Relaxed structures: Fm-3m KF(100) on Immm CsS(101)

8 cells of KF(100) on 3 of CsS(101), with [010] along [10-1]; the film is strained by +4.2% and −2.8% in the plane and +0.1% along its normal. The learned potential PET-MAD placed the film on the substrate, for up to three pairs of terminations. DFT then relaxed up to 6 Å on each side of the interface, with the rest of the substrate held and the rest of the film rigid, and the same atoms of each slab alone.

The interface (30 Cs, 56 F, 56 K and 30 S atoms), relaxed in r2SCAN+rVV10:
172
Lattice="-8.349 5.9651 0 -2.2182 -11.9301 0 0 0 51.84" pbc="T T F"
Cs -8.893 -7.159 6.815
Cs -2.587 -7.159 6.815
Cs -4.631 -1.194 6.815
S -5.819 -8.063 7.919
S -9.1 -3.815 7.933
S -2.795 -3.815 7.933
S -7.862 -2.098 7.919
S -1.557 -2.098 7.919
S -4.838 2.15 7.933
Cs -3.915 -10.714 9.086
Cs -5.958 -4.749 9.086
Cs -8.002 1.216 9.086
Cs -6.824 -8.635 11.181
Cs -8.867 -2.67 11.181
Cs -2.562 -2.67 11.181
S -3.697 -9.58 12.364
S -6.964 -5.328 12.364
S -5.74 -3.615 12.364
S -9.008 0.637 12.364
S -2.702 0.637 12.364
S -7.784 2.35 12.364
Cs -3.834 -6.271 13.54
Cs -5.877 -0.306 13.54
Cs -7.921 5.659 13.54
Cs -6.783 -4.164 15.633
Cs -8.826 1.801 15.633
Cs -2.521 1.801 15.633
S -4.876 -6.82 16.808
S -9.957 -5.107 16.808
S -3.652 -5.107 16.808
S -6.92 -0.855 16.808
S -0.614 -0.855 16.808
S -5.696 0.858 16.808
Cs -1.745 -7.763 17.984
Cs -3.789 -1.798 17.984
Cs -5.832 4.167 17.984
Cs -4.694 -5.656 20.077
Cs -6.738 0.309 20.077
Cs -0.432 0.309 20.077
S -2.788 -8.312 21.252
S -7.869 -6.599 21.252
S -1.564 -6.599 21.252
S -4.831 -2.347 21.252
S -3.607 -0.634 21.252
S -6.875 3.618 21.252
Cs -7.993 -3.286 22.369
Cs -1.696 -3.3 22.367
Cs -5.97 -9.246 22.488
Cs -8.805 -7.21 24.544
Cs -2.579 -7.164 24.542
Cs -4.61 -1.184 24.541
S -8.992 -3.853 25.598
S -2.683 -3.872 25.628
S -1.473 -2.151 25.591
S -7.764 -2.146 25.63
S -5.716 -8.112 25.794
S -4.729 2.104 25.807
Cs -3.71 -10.848 26.18
Cs -5.845 -4.727 26.547
Cs -7.962 1.127 26.549
F -3.019 -11.3 28.933
K -9.555 -3.055 28.876
K -2.363 -1.816 28.89
K -5.152 -9.761 29.107
K -9.246 -6.838 29.076
F -7.492 -4.65 29.103
F -8.073 -0.622 29.139
F -8.533 2.717 29.102
F -3.365 -7.651 29.198
K -1.997 -5.362 29.164
F -4.183 -4.001 29.151
K -6.075 -2.252 29.16
F -4.354 -0.212 29.198
F -7.203 -8.292 29.406
K -5.54 -6.339 29.384
K -6.294 1.431 29.366
K -2.982 -11.315 31.666
F -5.067 -9.824 31.749
F -9.254 -6.833 31.729
F -9.674 -3.132 31.683
F -2.324 -1.671 31.686
K -3.408 -7.64 31.805
F -1.891 -5.349 31.77
K -7.617 -4.615 31.757
K -3.975 -3.854 31.782
F -6.054 -2.35 31.769
K -8.141 -0.861 31.776
K -4.379 -0.17 31.803
K -8.601 2.829 31.756
K -7.162 -8.329 31.911
F -5.52 -6.129 31.875
F -6.49 1.338 31.867
F -2.963 -11.327 34.425
K -5.05 -9.836 34.425
F -7.138 -8.345 34.425
F -3.452 -7.599 34.425
K -9.225 -6.853 34.425
K -5.54 -6.108 34.425
K -1.854 -5.362 34.425
F -7.627 -4.616 34.425
F -3.941 -3.871 34.425
K -9.714 -3.125 34.425
K -6.029 -2.38 34.425
K -2.343 -1.634 34.425
F -8.116 -0.888 34.425
F -4.43 -0.143 34.425
K -6.518 1.349 34.425
F -8.605 2.84 34.425
K -2.963 -11.327 37.065
F -5.05 -9.836 37.065
K -7.138 -8.345 37.065
K -3.452 -7.599 37.065
F -9.225 -6.853 37.065
F -5.54 -6.108 37.065
F -1.854 -5.362 37.065
K -7.627 -4.616 37.065
K -3.941 -3.871 37.065
F -9.714 -3.125 37.065
F -6.029 -2.38 37.065
F -2.343 -1.634 37.065
K -8.116 -0.888 37.065
K -4.43 -0.143 37.065
F -6.518 1.349 37.065
K -8.605 2.84 37.065
F -2.963 -11.327 39.706
K -5.05 -9.836 39.706
F -7.138 -8.345 39.706
F -3.452 -7.599 39.706
K -9.225 -6.853 39.706
K -5.54 -6.108 39.706
K -1.854 -5.362 39.706
F -7.627 -4.616 39.706
F -3.941 -3.871 39.706
K -9.714 -3.125 39.706
K -6.029 -2.38 39.706
K -2.343 -1.634 39.706
F -8.116 -0.888 39.706
F -4.43 -0.143 39.706
K -6.518 1.349 39.706
F -8.605 2.84 39.706
K -2.953 -11.318 42.349
K -7.128 -8.336 42.349
K -3.442 -7.59 42.349
K -7.617 -4.607 42.349
K -3.931 -3.862 42.349
K -8.106 -0.879 42.349
K -4.42 -0.134 42.349
K -8.595 2.849 42.349
F -5.051 -9.837 42.36
F -9.225 -6.855 42.36
F -5.54 -6.109 42.36
F -1.854 -5.363 42.36
F -9.714 -3.127 42.36
F -6.029 -2.381 42.36
F -2.344 -1.635 42.36
F -6.518 1.347 42.36
F -2.964 -11.328 44.97
K -5.05 -9.836 44.991
F -7.138 -8.346 44.97
F -3.453 -7.6 44.97
K -9.224 -6.853 44.991
K -5.539 -6.107 44.991
K -1.853 -5.362 44.991
F -7.627 -4.618 44.97
F -3.942 -3.872 44.97
K -9.713 -3.125 44.991
K -6.028 -2.379 44.991
K -2.342 -1.634 44.991
F -8.116 -0.89 44.97
F -4.431 -0.144 44.97
K -6.517 1.349 44.991
F -8.605 2.839 44.97

The strained slab of Fm-3m KF(100) alone (56 F and 56 K atoms), relaxed in r2SCAN+rVV10:
112
Lattice="-8.349 5.9651 0 -2.2182 -11.9301 0 0 0 30.24" pbc="T T F"
F -2.97 -11.32 7.212
K -5.058 -9.829 7.194
F -7.145 -8.337 7.212
F -3.46 -7.592 7.212
K -9.232 -6.846 7.194
K -5.546 -6.101 7.194
K -1.861 -5.355 7.194
F -7.634 -4.609 7.212
F -3.949 -3.864 7.212
K -9.721 -3.118 7.194
K -6.036 -2.372 7.194
K -2.35 -1.627 7.194
F -8.123 -0.881 7.212
F -4.438 -0.136 7.212
K -6.525 1.356 7.194
F -8.612 2.847 7.212
K -2.97 -11.32 9.84
F -5.058 -9.828 9.832
K -7.145 -8.338 9.84
K -3.459 -7.592 9.84
F -9.233 -6.846 9.832
F -5.547 -6.1 9.832
F -1.862 -5.355 9.832
K -7.634 -4.609 9.84
K -3.948 -3.864 9.84
F -9.722 -3.118 9.832
F -6.036 -2.372 9.832
F -2.351 -1.626 9.832
K -8.123 -0.881 9.84
K -4.438 -0.136 9.84
F -6.525 1.356 9.832
K -8.612 2.847 9.84
F -2.97 -11.32 12.48
K -5.057 -9.829 12.48
F -7.145 -8.338 12.48
F -3.459 -7.592 12.48
K -9.232 -6.847 12.48
K -5.546 -6.101 12.48
K -1.861 -5.355 12.48
F -7.634 -4.61 12.48
F -3.948 -3.864 12.48
K -9.721 -3.118 12.48
K -6.035 -2.373 12.48
K -2.35 -1.627 12.48
F -8.123 -0.881 12.48
F -4.437 -0.136 12.48
K -6.525 1.355 12.48
F -8.612 2.847 12.48
K -2.97 -11.32 15.12
F -5.057 -9.829 15.12
K -7.145 -8.338 15.12
K -3.459 -7.592 15.12
F -9.232 -6.847 15.12
F -5.546 -6.101 15.12
F -1.861 -5.355 15.12
K -7.634 -4.61 15.12
K -3.948 -3.864 15.12
F -9.721 -3.118 15.12
F -6.035 -2.373 15.12
F -2.35 -1.627 15.12
K -8.123 -0.881 15.12
K -4.437 -0.136 15.12
F -6.525 1.355 15.12
K -8.612 2.847 15.12
F -2.97 -11.32 17.761
K -5.057 -9.829 17.761
F -7.145 -8.338 17.761
F -3.459 -7.592 17.761
K -9.232 -6.847 17.761
K -5.546 -6.101 17.761
K -1.861 -5.355 17.761
F -7.634 -4.61 17.761
F -3.948 -3.864 17.761
K -9.721 -3.118 17.761
K -6.035 -2.373 17.761
K -2.35 -1.627 17.761
F -8.123 -0.881 17.761
F -4.437 -0.136 17.761
K -6.525 1.355 17.761
F -8.612 2.847 17.761
K -2.96 -11.311 20.404
F -5.058 -9.83 20.415
K -7.135 -8.329 20.404
K -3.449 -7.583 20.404
F -9.232 -6.848 20.415
F -5.547 -6.102 20.415
F -1.861 -5.357 20.415
K -7.624 -4.601 20.404
K -3.938 -3.855 20.404
F -9.721 -3.12 20.415
F -6.036 -2.374 20.415
F -2.35 -1.628 20.415
K -8.113 -0.873 20.404
K -4.427 -0.127 20.404
F -6.525 1.354 20.415
K -8.602 2.856 20.404
F -2.971 -11.322 23.025
K -5.057 -9.829 23.046
F -7.145 -8.339 23.025
F -3.46 -7.593 23.025
K -9.231 -6.846 23.046
K -5.546 -6.101 23.046
K -1.86 -5.355 23.046
F -7.634 -4.611 23.025
F -3.949 -3.865 23.025
K -9.72 -3.118 23.046
K -6.035 -2.372 23.046
K -2.349 -1.627 23.046
F -8.123 -0.883 23.025
F -4.438 -0.137 23.025
K -6.524 1.356 23.046
F -8.612 2.845 23.025
